Relaxed point defects in Ba3GaSb3 (Cmce)

Each is one defect in a periodic cell, named by the atoms that it adds and removes. Nearby atoms may have rearranged, and its site needn't be the most stable one. Unless it was free, the lattice is the bulk crystal's, which may come from another functional.

One Sb vacancy (Ba24Ga8Sb23, charge +3), loosely relaxed in r2SCAN+rVV10:
55
Lattice="-10.5867 3.5867 0 0 14.3467 0 0 7.1733 -14.1057" pbc="T T T"
Ga -8.752 17.903 -14.076
Sb -0.001 8.639 -12.669
Sb -0.071 15.712 -12.623
Sb -7.182 9.319 -12.394
Sb -7.185 16.435 -12.383
Sb -3.356 20.064 -12.421
Ba -3.687 9.156 -12.296
Ba -3.624 16.613 -12.281
Ba -6.905 20.084 -12.257
Ba -7.112 12.878 -12.234
Ba -10.503 15.713 -12.021
Ba -10.551 22.893 -12.047
Ba -0.034 8.516 -9.096
Ba -10.576 19.298 -9.049
Ba -3.676 5.77 -8.862
Ba -6.94 9.333 -8.842
Sb -3.397 9.412 -8.822
Ba -6.91 16.532 -8.813
Sb -3.394 16.466 -8.788
Sb -7.206 20.074 -8.75
Sb -7.234 12.892 -8.75
Ba -3.752 12.946 -8.621
Sb 0.001 5.01 -8.512
Sb -0.039 12.21 -8.497
Ga -8.77 14.352 -7.056
Ga -1.826 17.921 -7.086
Ga -8.754 7.167 -7.046
Ga -1.82 10.756 -7.046
Sb -0.014 9.298 -5.649
Sb -0.016 16.508 -5.603
Sb -3.39 5.042 -5.413
Sb -7.21 8.608 -5.329
Ba -3.7 8.585 -5.314
Sb -3.369 12.171 -5.28
Sb -7.212 15.759 -5.321
Ba -6.936 12.158 -5.234
Ba -3.664 15.774 -5.239
Ba -6.93 19.337 -5.244
Ba -10.583 9.392 -5.058
Ba -10.577 16.601 -5.034
Ba -10.513 13.099 -2.175
Ba -10.522 5.773 -2.079
Ba -3.614 4.985 -1.983
Ba -6.921 8.57 -1.818
Ba -3.705 12.233 -1.8
Ba -6.879 15.781 -1.802
Sb -3.417 8.587 -1.651
Sb -7.249 12.191 -1.658
Sb -3.342 15.83 -1.678
Sb -7.109 5.035 -1.629
Sb -10.567 16.499 -1.458
Sb -0.002 5.683 -1.44
Ga -1.627 7.354 -0.273
Ga -8.74 3.566 -0.018
Ga -1.782 14.341 -0.036

One Sb vacancy (Ba24Ga8Sb23, charge +1), relaxed in r2SCAN+rVV10:
55
Lattice="-10.5867 3.5867 0 0 14.3467 0 0 7.1733 -14.1057" pbc="T T T"
Ga -1.986 14.154 -13.925
Sb -10.58 12.207 -12.659
Sb -0.014 15.785 -12.638
Sb -7.162 9.325 -12.398
Sb -7.215 16.453 -12.396
Sb -3.358 20.059 -12.425
Ba -3.661 9.179 -12.318
Ba -7.088 12.91 -12.269
Ba -3.632 16.553 -12.34
Ba -6.94 20.064 -12.292
Ba -10.584 15.75 -12.093
Ba -10.553 22.882 -12.07
Ba -0.017 8.533 -9.086
Ba -10.557 19.308 -9.098
Ba -3.662 5.766 -8.873
Ba -6.917 9.333 -8.856
Ba -6.907 16.529 -8.859
Sb -3.379 9.391 -8.813
Sb -7.215 12.895 -8.757
Sb -3.383 16.466 -8.791
Ba -3.726 12.942 -8.712
Sb -7.182 20.07 -8.747
Sb -10.574 8.611 -8.519
Sb -0.022 12.211 -8.525
Ga -8.743 7.179 -7.057
Ga -8.759 14.367 -7.062
Ga -1.807 17.93 -7.085
Ga -1.812 10.772 -7.049
Sb -10.584 12.935 -5.597
Sb -10.579 20.098 -5.609
Sb -3.368 5.061 -5.411
Sb -7.188 8.628 -5.36
Sb -7.189 15.806 -5.361
Sb -3.371 12.238 -5.343
Ba -6.902 5.023 -5.239
Ba -3.674 8.618 -5.245
Ba -6.936 12.187 -5.227
Ba -3.652 15.807 -5.238
Ba -10.564 9.412 -5.02
Ba -10.568 16.589 -5.016
Ba -10.521 5.82 -2.056
Ba -0.051 9.349 -2.003
Ba -3.585 5.046 -1.913
Ba -6.915 8.605 -1.82
Ba -3.698 12.157 -1.821
Ba -6.882 15.752 -1.819
Sb -3.403 8.599 -1.683
Sb -7.223 12.209 -1.691
Sb -3.336 15.827 -1.692
Sb -7.114 5.026 -1.648
Sb -0.004 5.713 -1.464
Sb -10.554 16.48 -1.47
Ga -1.785 14.32 -0.058
Ga -8.735 3.56 -0.03
Ga -8.792 10.751 -0.012

One Sb vacancy (Ba24Ga8Sb23, charge -1), relaxed in r2SCAN+rVV10:
55
Lattice="-10.5867 3.5867 0 0 14.3467 0 0 7.1733 -14.1057" pbc="T T T"
Ga -8.899 10.966 -13.929
Ga -1.711 21.722 -13.906
Sb -10.569 19.332 -12.644
Sb -7.232 9.281 -12.364
Ba -3.786 9.3 -12.364
Ba -6.828 12.877 -12.368
Sb -3.35 12.872 -12.412
Sb -7.204 16.417 -12.422
Sb -3.441 20.044 -12.365
Ba -3.659 16.53 -12.309
Ba -6.923 20.1 -12.295
Ba -10.579 15.743 -12.073
Ba -0.029 19.306 -12.139
Ba 0 8.514 -9.105
Ba -0.007 15.721 -9.075
Ba -6.904 9.296 -8.892
Ba -3.687 12.91 -8.877
Ba -6.903 16.484 -8.876
Ba -3.691 20.075 -8.891
Sb -3.351 9.299 -8.808
Sb -7.234 12.869 -8.803
Sb -3.382 16.454 -8.75
Sb -7.218 20.022 -8.742
Sb -10.576 8.595 -8.539
Sb -10.584 15.778 -8.525
Ga -8.751 7.164 -7.054
Ga -1.833 10.769 -7.072
Ga -8.751 14.35 -7.067
Ga -1.833 17.946 -7.059
Sb -0.001 9.301 -5.639
Sb -0.008 16.516 -5.565
Sb -3.373 5.081 -5.39
Sb -7.191 8.653 -5.387
Sb -3.376 12.235 -5.375
Sb -7.211 15.795 -5.365
Ba -3.666 8.616 -5.261
Ba -6.899 12.196 -5.251
Ba -6.908 5.027 -5.227
Ba -3.679 15.81 -5.226
Ba -10.577 9.377 -4.99
Ba -10.585 16.58 -4.973
Ba -10.558 13.022 -2.03
Ba 0 2.103 -1.921
Ba -3.663 4.98 -1.85
Sb -7.127 5.054 -1.753
Ba -6.875 8.556 -1.844
Ba -3.609 12.273 -1.767
Ba -6.97 15.84 -1.776
Sb -3.452 15.81 -1.752
Sb -3.342 8.651 -1.715
Sb -7.18 12.187 -1.712
Sb -10.575 9.244 -1.425
Sb -0.007 12.903 -1.423
Ga -1.83 7.161 -0.035
Ga -8.723 10.733 -0.031

One Sb vacancy (Ba24Ga8Sb23, charge +2, atomic moments summing to 0.3 μB), relaxed in r2SCAN+rVV10:
55
Lattice="-10.5867 3.5867 0 0 14.3467 0 0 7.1733 -14.1057" pbc="T T T"
Ga -8.779 17.913 -14.094
Sb -0.001 8.625 -12.663
Sb -0.04 15.754 -12.632
Sb -7.176 9.319 -12.395
Sb -7.212 16.445 -12.386
Sb -3.359 20.055 -12.424
Ba -3.677 9.156 -12.308
Ba -7.106 12.895 -12.253
Ba -3.631 16.58 -12.306
Ba -6.922 20.071 -12.277
Ba -10.558 15.739 -12.061
Ba -10.554 22.889 -12.056
Ba -0.02 8.529 -9.085
Ba -10.561 19.305 -9.071
Ba -3.664 5.77 -8.866
Ba -6.925 9.336 -8.852
Sb -3.386 9.403 -8.818
Sb -7.22 12.901 -8.758
Ba -6.907 16.532 -8.837
Sb -3.385 16.471 -8.79
Ba -3.736 12.948 -8.665
Sb -7.189 20.076 -8.749
Sb -10.576 8.609 -8.516
Sb -0.026 12.212 -8.516
Ga -8.745 7.177 -7.052
Ga -8.762 14.363 -7.059
Ga -1.812 17.93 -7.084
Ga -1.812 10.767 -7.048
Sb -0.005 9.331 -5.615
Sb 0 16.512 -5.606
Sb -3.375 5.055 -5.409
Sb -7.196 15.792 -5.351
Sb -7.196 8.623 -5.348
Ba -3.684 8.604 -5.284
Sb -3.369 12.206 -5.311
Ba -6.913 5.01 -5.241
Ba -6.938 12.179 -5.224
Ba -3.659 15.796 -5.243
Ba -10.571 9.407 -5.045
Ba -10.567 16.591 -5.022
Ba -10.519 5.794 -2.068
Ba -10.585 12.998 -2.079
Ba -3.603 5.007 -1.945
Ba -6.92 8.586 -1.821
Ba -3.707 12.193 -1.81
Ba -6.89 15.759 -1.82
Sb -3.406 8.59 -1.66
Sb -7.241 12.198 -1.675
Sb -3.339 15.824 -1.686
Sb -7.114 5.029 -1.641
Sb 0.001 5.708 -1.465
Sb -10.558 16.478 -1.464
Ga -1.781 14.322 -0.05
Ga -8.738 3.558 -0.024
Ga -1.821 7.144 -0.028

One Ba vacancy (Ba23Ga8Sb24, charge -2), relaxed in r2SCAN+rVV10:
55
Lattice="-10.5867 3.5867 0 0 14.3467 0 0 7.1733 -14.1057" pbc="T T T"
Ga -1.821 14.333 -14.086
Ga -8.769 17.92 -14.087
Sb -10.582 12.158 -12.641
Sb 0 15.802 -12.649
Sb -7.187 9.271 -12.445
Sb -3.388 12.877 -12.402
Sb -7.227 16.452 -12.392
Sb -3.398 20.049 -12.442
Ba -3.636 9.304 -12.261
Ba -6.959 12.877 -12.256
Ba -3.681 16.499 -12.293
Ba -6.915 20.081 -12.287
Ba -0.013 12.025 -11.982
Ba -0.004 19.394 -11.984
Ba -10.569 19.32 -9.093
Ba -3.554 5.855 -8.87
Ba -7.051 9.441 -8.858
Sb -3.508 9.365 -8.768
Sb -7.159 12.937 -8.773
Ba -3.667 12.92 -8.83
Ba -6.923 16.49 -8.825
Sb -3.38 16.508 -8.772
Sb -7.157 20.076 -8.747
Sb -10.574 8.611 -8.468
Sb -0.006 12.296 -8.483
Ga -1.758 10.655 -7.198
Ga -8.847 14.245 -7.186
Ga -8.757 7.163 -7.05
Ga -1.807 17.933 -7.059
Sb -0.01 9.324 -5.614
Sb -10.585 20.072 -5.579
Sb -3.367 5.064 -5.357
Sb -3.352 12.209 -5.362
Sb -7.214 15.787 -5.372
Sb -7.21 8.626 -5.325
Ba -3.67 8.659 -5.287
Ba -6.901 12.223 -5.295
Ba -3.677 15.764 -5.271
Ba -6.899 19.348 -5.254
Ba -10.576 9.446 -5.051
Ba -10.582 16.526 -5.037
Ba -10.582 12.972 -2.06
Ba -10.575 5.804 -2.043
Ba -3.663 5.017 -1.816
Ba -6.912 8.594 -1.807
Ba -3.66 12.197 -1.844
Ba -6.917 15.771 -1.842
Sb -7.19 5.033 -1.709
Sb -3.374 8.629 -1.701
Sb -7.202 12.199 -1.704
Sb -3.379 15.804 -1.721
Sb 0 12.877 -1.464
Sb -0.001 5.718 -1.437
Ga -8.77 3.579 -0.016
Ga -1.81 14.352 -0.02

One Ba vacancy (Ba23Ga8Sb24, charge -1, atomic moments summing to 0.4 μB), relaxed in r2SCAN+rVV10:
55
Lattice="-10.5867 3.5867 0 0 14.3467 0 0 7.1733 -14.1057" pbc="T T T"
Ga -1.815 14.331 -14.083
Ga -8.768 17.92 -14.091
Sb -10.584 12.156 -12.637
Sb -10.583 19.385 -12.646
Sb -7.187 9.275 -12.454
Sb -3.388 12.882 -12.402
Sb -7.222 16.458 -12.399
Sb -3.397 20.057 -12.432
Ba -3.643 9.311 -12.279
Ba -6.953 12.886 -12.284
Ba -3.678 16.502 -12.293
Ba -6.915 20.085 -12.302
Ba -0.008 12.025 -12.005
Ba -0.004 19.386 -12
Ba -10.556 19.321 -9.102
Ba -3.549 5.839 -8.871
Ba -7.082 9.436 -8.897
Ba -3.637 12.937 -8.852
Ba -6.92 16.502 -8.852
Sb -7.158 12.933 -8.779
Sb -7.148 20.078 -8.753
Sb -3.491 9.371 -8.741
Sb -3.373 16.506 -8.744
Sb -10.577 8.598 -8.476
Sb -0.027 12.28 -8.488
Ga -8.853 14.244 -7.208
Ga -8.747 7.158 -7.074
Ga -1.782 10.685 -7.127
Ga -1.814 17.932 -7.027
Sb 0 9.334 -5.607
Sb -10.573 20.074 -5.583
Sb -3.367 5.064 -5.351
Sb -7.201 8.631 -5.368
Sb -3.365 12.222 -5.356
Sb -7.224 15.781 -5.402
Ba -6.916 12.218 -5.281
Ba -3.685 15.77 -5.252
Ba -6.901 19.343 -5.253
Ba -3.656 8.64 -5.239
Ba -10.582 9.443 -5.041
Ba -0.004 12.951 -5.015
Ba -10.577 5.807 -2.03
Ba -10.579 12.971 -2.038
Ba -3.664 5.012 -1.805
Ba -6.911 8.591 -1.804
Ba -3.661 12.193 -1.824
Ba -6.92 15.766 -1.84
Sb -7.192 5.025 -1.72
Sb -3.37 8.624 -1.693
Sb -7.201 12.189 -1.713
Sb -3.381 15.797 -1.722
Sb -0.002 12.877 -1.462
Sb 0.001 5.72 -1.446
Ga -8.773 3.579 -0.018
Ga -1.81 14.351 -0.015

One interstitial Sb atom (Ba24Ga8Sb25, charge +1), relaxed in r2SCAN+rVV10:
57
Lattice="-10.5867 3.5867 0 0 14.3467 0 0 7.1733 -14.1057" pbc="T T T"
Sb -10.53 12.161 -12.731
Sb -10.556 19.3 -12.68
Sb -3.589 12.911 -12.601
Sb -7.195 9.25 -12.491
Ba -3.739 9.216 -12.487
Sb -7.079 16.461 -12.515
Sb -3.331 20.062 -12.4
Ba -6.994 12.851 -12.322
Ba -10.351 15.695 -12.254
Ba -3.611 16.504 -12.301
Ba -6.896 20.06 -12.347
Ba -10.557 22.844 -12.099
Sb -2.307 11.507 -10.353
Ba -0.203 8.649 -9.18
Ba -0.116 15.749 -9.13
Ba -7.113 9.388 -8.97
Ba -3.757 5.843 -8.904
Ba -7.042 16.562 -8.935
Sb -7.449 12.872 -8.828
Sb -3.469 16.676 -8.798
Sb -7.293 20.1 -8.834
Sb -3.626 9.56 -8.704
Sb -0.047 5.116 -8.554
Ba -4.152 13.335 -8.388
Sb -10.551 15.884 -8.432
Ga -8.805 7.208 -7.109
Ga -1.858 18.047 -7.102
Ga -1.853 10.948 -6.975
Ga -8.791 14.357 -7.032
Sb -0.049 16.563 -5.654
Sb -0.071 9.366 -5.624
Sb -3.389 5.184 -5.435
Sb -7.176 8.627 -5.444
Sb -7.126 15.772 -5.426
Ba -6.94 12.172 -5.251
Ba -6.914 19.375 -5.338
Ba -3.636 8.7 -5.184
Sb -3.354 12.319 -5.196
Ba -3.63 15.907 -5.22
Ba -10.567 9.456 -5.08
Ba -10.515 16.644 -4.973
Ba -10.543 5.794 -2.088
Ba -10.566 12.974 -2.069
Ba -3.647 4.984 -1.948
Ba -6.881 8.546 -1.883
Ba -6.883 15.745 -1.886
Sb -7.181 4.984 -1.796
Sb -7.176 12.2 -1.761
Sb -3.336 15.767 -1.762
Sb -3.369 8.567 -1.674
Ba -3.663 12.155 -1.743
Sb -10.537 9.308 -1.543
Sb -10.572 16.433 -1.481
Ga -8.735 3.533 -0.079
Ga -1.758 7.119 -0.053
Ga -8.688 10.746 -0.084
Ga -1.769 14.318 -0.049

One interstitial Sb atom (Ba24Ga8Sb25, charge +3), relaxed in r2SCAN+rVV10:
57
Lattice="-10.5867 3.5867 0 0 14.3467 0 0 7.1733 -14.1057" pbc="T T T"
Sb -5.247 10.81 -14.075
Ga -8.82 17.965 -14.087
Ga -1.84 21.52 -14.089
Sb -10.578 12.196 -12.636
Sb -0.072 15.783 -12.641
Sb -3.496 12.825 -12.474
Sb -7.168 9.282 -12.432
Sb -7.268 16.511 -12.393
Sb -3.357 20.009 -12.422
Ba -3.725 16.49 -12.294
Ba -6.884 20.036 -12.284
Ba -0.059 12.15 -12.065
Ba -7.146 13.088 -12.095
Ba -0.036 19.278 -12.052
Ba -3.428 9.1 -11.927
Ba -10.562 19.268 -9.093
Ba -10.583 12.099 -9.004
Ba -3.671 20.068 -8.875
Ba -6.885 9.326 -8.768
Ba -3.688 12.909 -8.819
Ba -6.913 16.526 -8.844
Sb -3.367 16.457 -8.792
Sb -7.195 20.092 -8.775
Sb -7.202 12.872 -8.686
Sb -3.382 9.295 -8.606
Sb -10.528 8.592 -8.533
Sb -0.008 12.168 -8.524
Ga -1.778 17.909 -7.122
Ga -8.744 7.154 -7.043
Ga -1.803 10.789 -6.992
Ga -8.764 14.346 -7.042
Sb -10.574 12.934 -5.563
Sb -10.58 20.092 -5.598
Sb -3.342 5.058 -5.499
Sb -7.195 15.809 -5.386
Sb -7.2 8.567 -5.287
Sb -3.377 12.251 -5.316
Ba -3.675 15.793 -5.297
Ba -6.852 19.349 -5.315
Ba -3.676 8.63 -5.22
Ba -6.918 12.151 -5.232
Ba -10.543 9.421 -5.072
Ba -10.581 16.607 -5.07
Ba -3.393 5.259 -2.184
Ba -0.029 2.272 -2.061
Ba -0.044 9.426 -2.049
Ba -7.081 15.624 -1.975
Ba -6.912 8.656 -1.774
Ba -3.733 12.214 -1.813
Sb -7.163 5.033 -1.651
Sb -3.403 8.696 -1.679
Sb -7.249 12.196 -1.683
Sb -3.427 15.899 -1.634
Sb -0.012 5.753 -1.463
Sb -0.038 12.973 -1.505
Ga -8.822 3.569 -0.008
Ga -1.855 7.201 -0.027

One interstitial Sb atom (Ba24Ga8Sb25, charge -1), loosely relaxed in r2SCAN+rVV10:
57
Lattice="-10.5867 3.5867 0 0 14.3467 0 0 7.1733 -14.1057" pbc="T T T"
Ga -1.795 14.368 -14.092
Ga -8.761 17.996 -14.086
Sb -10.534 12.213 -12.674
Sb -10.533 19.491 -12.638
Ba -3.406 9.145 -12.495
Sb -3.327 19.991 -12.452
Sb -7.166 9.281 -12.439
Sb -3.458 12.845 -12.41
Ba -7.075 13.148 -12.405
Sb -7.209 16.587 -12.364
Ba -3.644 16.427 -12.314
Ba -6.866 20.1 -12.252
Ba -0.071 12.202 -12.073
Ba -10.567 22.946 -12.039
Sb -5.427 10.812 -10.767
Ba -10.574 12.185 -9.051
Ba -0.026 15.74 -9.105
Ba -3.696 5.783 -8.881
Sb -7.219 12.833 -8.774
Ba -3.64 13.011 -8.812
Ba -6.965 16.43 -8.836
Sb -3.431 16.545 -8.774
Sb -3.374 9.336 -8.726
Sb -7.236 19.988 -8.696
Ba -7.082 9.168 -8.606
Sb -0.025 5.048 -8.471
Sb -0.038 12.26 -8.491
Ga -1.866 17.969 -7.052
Ga -8.827 7.102 -6.96
Ga -1.8 10.751 -7.014
Ga -8.779 14.345 -7.029
Sb -0.087 16.481 -5.586
Sb -10.562 12.9 -5.507
Sb -3.392 5.085 -5.354
Ba -6.954 12.19 -5.269
Sb -3.395 12.233 -5.35
Sb -7.194 15.824 -5.317
Ba -3.7 15.795 -5.287
Sb -7.252 8.554 -5.22
Ba -3.683 8.648 -5.246
Ba -6.886 19.332 -5.227
Ba -0.028 5.849 -4.982
Ba -0.009 12.996 -5.006
Ba -10.534 5.855 -2.065
Ba -10.578 12.996 -2.028
Ba -3.622 5.034 -1.778
Ba -6.901 8.644 -1.771
Ba -3.691 12.153 -1.836
Sb -3.307 15.738 -1.822
Ba -6.866 15.788 -1.83
Sb -7.166 5.058 -1.73
Sb -3.389 8.629 -1.734
Sb -7.194 12.25 -1.684
Sb -10.508 16.455 -1.492
Sb -10.529 9.321 -1.449
Ga -1.736 14.273 -0.105
Ga -8.721 3.609 -0.047

One interstitial Sb atom (Ba24Ga8Sb25, charge +2, atomic moments summing to 0.4 μB), loosely relaxed in r2SCAN+rVV10:
57
Lattice="-10.5867 3.5867 0 0 14.3467 0 0 7.1733 -14.1057" pbc="T T T"
Ga -8.821 10.723 -14.072
Ga -8.805 17.973 -14.094
Sb -5.385 11.186 -13.813
Sb -0.051 8.619 -12.654
Sb -0.063 15.796 -12.654
Sb -3.376 20 -12.45
Sb -7.232 9.231 -12.376
Sb -3.495 12.963 -12.43
Sb -7.277 16.539 -12.373
Ba -3.729 16.52 -12.322
Ba -6.893 20.045 -12.276
Ba -3.525 9.1 -12.129
Ba -0.095 12.177 -12.075
Ba -7.322 13.141 -12.023
Ba -0.062 19.283 -12.047
Ba -10.554 19.269 -9.1
Ba -0.014 8.502 -9.005
Ba -3.657 20.066 -8.895
Ba -6.884 9.315 -8.791
Ba -3.703 12.898 -8.847
Ba -6.901 16.52 -8.811
Sb -3.356 16.45 -8.803
Sb -7.179 20.066 -8.754
Sb -3.381 9.302 -8.712
Sb -7.198 12.86 -8.638
Sb -10.529 8.586 -8.525
Sb -10.583 15.755 -8.531
Ga -1.781 17.906 -7.113
Ga -8.734 7.147 -7.043
Ga -1.818 10.774 -7.042
Ga -8.767 14.349 -7.018
Sb -0.004 9.34 -5.577
Sb -10.565 20.086 -5.599
Sb -3.345 5.047 -5.485
Sb -3.381 12.221 -5.362
Sb -7.192 8.568 -5.294
Ba -3.664 8.609 -5.265
Sb -7.201 15.809 -5.336
Ba -3.662 15.762 -5.305
Ba -6.845 19.349 -5.291
Ba -6.916 12.159 -5.208
Ba -10.54 9.414 -5.061
Ba -0.007 13.007 -5.048
Ba -0.011 2.225 -2.058
Ba -3.359 5.085 -2.117
Ba -0.001 9.429 -2.063
Ba -3.702 12.176 -1.854
Ba -6.912 15.686 -1.876
Ba -6.881 8.67 -1.772
Sb -3.323 15.768 -1.765
Sb -3.38 8.645 -1.74
Sb -7.221 12.21 -1.679
Sb -7.188 5.085 -1.611
Sb -10.573 9.326 -1.462
Sb -10.56 16.509 -1.487
Ga -1.844 7.216 -0.057
Ga -1.833 14.299 -0.053

One interstitial Ba atom (Ba25Ga8Sb24, charge +2), relaxed in r2SCAN+rVV10:
57
Lattice="-10.5867 3.5867 0 0 14.3467 0 0 7.1733 -14.1057" pbc="T T T"
Ga -8.801 10.751 -14.1
Ga -1.872 14.397 -14.076
Ga -8.826 17.958 -14.098
Sb -0.032 8.607 -12.647
Sb -0.048 15.799 -12.644
Sb -3.456 12.942 -12.373
Sb -7.295 16.527 -12.384
Sb -3.422 20.019 -12.427
Sb -7.348 9.255 -12.275
Ba -3.752 16.511 -12.271
Ba -6.955 20.088 -12.3
Ba -0.093 12.166 -12.055
Ba -7.175 13.1 -12.124
Ba -0.105 19.257 -12.03
Ba -3.391 9.049 -11.887
Ba -0.007 15.684 -9.089
Ba -10.575 12.094 -9.002
Ba -3.701 20.059 -8.869
Ba -6.904 9.333 -8.781
Ba -3.692 12.917 -8.825
Ba -6.933 16.525 -8.843
Sb -3.389 16.475 -8.774
Sb -7.218 20.075 -8.772
Sb -7.211 12.887 -8.701
Sb -3.385 9.286 -8.601
Sb -10.559 8.6 -8.519
Sb -0.013 12.172 -8.512
Ga -1.796 17.923 -7.108
Ga -8.758 7.161 -7.049
Ga -1.809 10.792 -6.992
Ga -8.773 14.353 -7.036
Sb -10.581 12.94 -5.556
Sb -0.014 16.516 -5.6
Sb -3.363 5.08 -5.489
Sb -7.211 15.808 -5.385
Sb -7.198 8.589 -5.314
Sb -3.384 12.261 -5.333
Ba -3.69 15.809 -5.288
Ba -6.894 19.354 -5.303
Ba -3.685 8.653 -5.216
Ba -6.92 12.161 -5.247
Ba -10.544 9.424 -5.066
Ba -0.014 13.033 -5.029
Ba -3.39 5.347 -2.196
Ba -0.111 2.256 -2.058
Ba -0.068 9.404 -2.039
Ba -7.177 15.589 -1.973
Sb -7.367 5.105 -1.813
Ba -6.95 8.619 -1.786
Ba -3.739 12.205 -1.828
Sb -3.417 8.716 -1.664
Sb -7.256 12.167 -1.707
Sb -3.436 15.769 -1.743
Sb -0.047 5.757 -1.45
Sb -0.032 12.925 -1.448
Ba -5.232 3.593 -0.007
Ga -1.871 14.325 -0.018

One interstitial Ba atom (Ba25Ga8Sb24, charge +1, atomic moments summing to 0.3 μB), loosely relaxed in r2SCAN+rVV10:
57
Lattice="-10.5867 3.5867 0 0 14.3467 0 0 7.1733 -14.1057" pbc="T T T"
Ga -8.82 10.755 -14.104
Ga -1.852 14.39 -14.072
Ga -8.823 17.951 -14.103
Sb -0.021 8.644 -12.633
Sb -0.032 15.829 -12.644
Sb -3.475 12.936 -12.363
Sb -7.279 16.518 -12.377
Sb -3.444 20.011 -12.416
Sb -7.365 9.239 -12.281
Ba -3.742 16.509 -12.281
Ba -6.954 20.074 -12.302
Ba -0.093 12.171 -12.093
Ba -7.17 13.093 -12.126
Ba -0.116 19.265 -12.037
Ba -3.392 9.055 -11.935
Ba -0.007 15.692 -9.098
Ba -10.576 12.104 -9.024
Ba -6.931 16.52 -8.851
Ba -3.706 20.049 -8.877
Ba -6.901 9.328 -8.799
Ba -3.695 12.907 -8.835
Sb -3.39 16.468 -8.766
Sb -7.22 20.069 -8.765
Sb -7.209 12.878 -8.693
Sb -3.387 9.278 -8.609
Sb -10.562 8.602 -8.521
Sb -0.015 12.174 -8.523
Ga -1.802 17.926 -7.101
Ga -8.756 7.162 -7.049
Ga -1.812 10.789 -6.997
Ga -8.776 14.354 -7.036
Sb -10.582 12.934 -5.553
Sb -0.015 16.515 -5.596
Sb -3.361 5.095 -5.482
Sb -7.217 15.817 -5.383
Sb -7.191 8.6 -5.327
Sb -3.379 12.27 -5.335
Ba -3.696 15.82 -5.268
Ba -6.886 19.361 -5.288
Ba -3.683 8.654 -5.208
Ba -6.917 12.167 -5.241
Ba -10.54 9.415 -5.053
Ba -0.009 13.028 -5.022
Ba -3.37 5.334 -2.162
Ba -0.135 2.25 -2.034
Ba -0.059 9.406 -2.022
Ba -7.157 15.593 -1.954
Sb -7.39 5.111 -1.818
Ba -6.943 8.613 -1.779
Ba -3.721 12.208 -1.812
Sb -3.417 8.718 -1.673
Sb -7.242 12.162 -1.716
Sb -3.479 15.791 -1.739
Sb -0.015 5.719 -1.469
Sb -0.036 12.911 -1.447
Ba -5.253 3.602 -0.013
Ga -1.872 14.338 -0.014

One interstitial Ga atom (Ba24Ga9Sb24, charge +3), relaxed in r2SCAN+rVV10:
57
Lattice="-10.5867 3.5867 0 0 14.3467 0 0 7.1733 -14.1057" pbc="T T T"
Ga -5.192 10.79 -14.087
Ga -8.829 17.96 -14.079
Ga -1.866 21.573 -14.075
Sb -10.55 12.179 -12.623
Sb -3.572 12.64 -12.567
Sb -0.132 15.722 -12.623
Sb -7.002 9.427 -12.531
Sb -7.264 16.522 -12.392
Sb -3.327 20.005 -12.416
Ba -3.714 16.474 -12.292
Ba -6.875 20.064 -12.296
Ba -0.054 12.128 -12.064
Ba -7.081 13.068 -12.127
Ba -10.552 22.847 -12.082
Ba -3.443 9.119 -11.922
Ba -10.57 19.262 -9.075
Ba -0.006 8.515 -8.992
Ba -3.682 20.067 -8.883
Ba -6.898 9.338 -8.788
Ba -3.699 12.892 -8.833
Sb -3.379 16.441 -8.785
Ba -6.918 16.53 -8.846
Sb -7.211 20.102 -8.79
Sb -7.211 12.878 -8.696
Sb -3.395 9.294 -8.594
Sb -10.539 8.585 -8.548
Sb -0.022 12.165 -8.522
Ga -1.791 17.907 -7.123
Ga -8.749 7.164 -7.047
Ga -1.817 10.791 -6.983
Ga -8.767 14.348 -7.043
Sb -10.582 12.94 -5.555
Sb -0.001 16.515 -5.584
Sb -3.36 5.069 -5.521
Sb -7.201 15.813 -5.387
Sb -7.208 8.578 -5.299
Sb -3.388 12.269 -5.312
Ba -3.681 15.808 -5.27
Ba -6.871 19.353 -5.307
Ba -3.686 8.632 -5.216
Ba -6.922 12.163 -5.23
Ba -10.56 9.421 -5.078
Ba 0 13.014 -5.072
Ba -3.428 5.226 -2.193
Ba -10.552 5.848 -2.034
Ba -0.062 9.421 -2.033
Ba -7.048 15.659 -1.966
Ba -6.932 8.648 -1.782
Ba -3.732 12.22 -1.801
Sb -3.425 8.677 -1.673
Sb -7.263 12.217 -1.666
Sb -6.988 4.931 -1.582
Sb -0.008 5.74 -1.474
Sb -0.072 13.012 -1.504
Sb -3.511 16.074 -1.527
Ga -8.791 3.586 -0.019
Ga -1.902 7.127 -0.038

One interstitial Ga atom (Ba24Ga9Sb24, charge +1), relaxed in r2SCAN+rVV10:
57
Lattice="-10.5867 3.5867 0 0 14.3467 0 0 7.1733 -14.1057" pbc="T T T"
Ga -5.364 10.782 -14.092
Ga -1.851 14.367 -14.102
Ga -8.801 17.949 -14.094
Ga -1.835 21.534 -14.087
Sb -10.567 12.21 -12.648
Sb -0.022 15.823 -12.646
Sb -3.509 12.807 -12.504
Sb -7.102 9.259 -12.435
Sb -7.253 16.492 -12.389
Sb -3.343 20.008 -12.399
Ba -3.704 16.472 -12.296
Ba -6.876 20.055 -12.291
Ba -7.072 13.027 -12.182
Ba -3.54 9.2 -12.069
Ba -0.082 12.146 -12.085
Ba -10.569 22.9 -12.076
Ba -10.57 19.29 -9.106
Ba -0.01 8.522 -9.042
Ba -3.688 12.901 -8.874
Ba -6.917 16.513 -8.852
Ba -3.67 20.075 -8.871
Ba -6.892 9.314 -8.832
Sb -3.378 16.455 -8.761
Sb -7.198 20.069 -8.751
Sb -3.387 9.304 -8.657
Sb -7.209 12.872 -8.717
Sb -10.547 8.599 -8.525
Sb -0.005 12.185 -8.524
Ga -1.798 17.922 -7.09
Ga -8.747 7.164 -7.042
Ga -1.819 10.791 -7.016
Ga -8.764 14.344 -7.049
Sb -10.583 12.933 -5.576
Sb -10.583 20.091 -5.589
Sb -3.355 5.065 -5.439
Sb -7.194 15.803 -5.378
Ba -6.875 5.016 -5.258
Sb -7.198 8.598 -5.315
Sb -3.381 12.269 -5.34
Ba -3.673 8.635 -5.219
Ba -6.917 12.16 -5.24
Ba -3.673 15.812 -5.234
Ba -10.557 9.418 -5.041
Ba -10.58 16.593 -5.04
Ba -0.026 2.246 -2.026
Ba -3.52 5.18 -2.025
Ba -0.021 9.416 -2.032
Ba -7.034 15.653 -1.918
Ba -6.902 8.605 -1.773
Ba -3.703 12.242 -1.798
Sb -7.142 5.029 -1.68
Sb -3.384 8.709 -1.685
Sb -7.22 12.178 -1.697
Sb -3.461 15.918 -1.591
Sb -0.015 5.747 -1.457
Sb -0.018 12.94 -1.486
Ga -8.76 3.565 -0.012
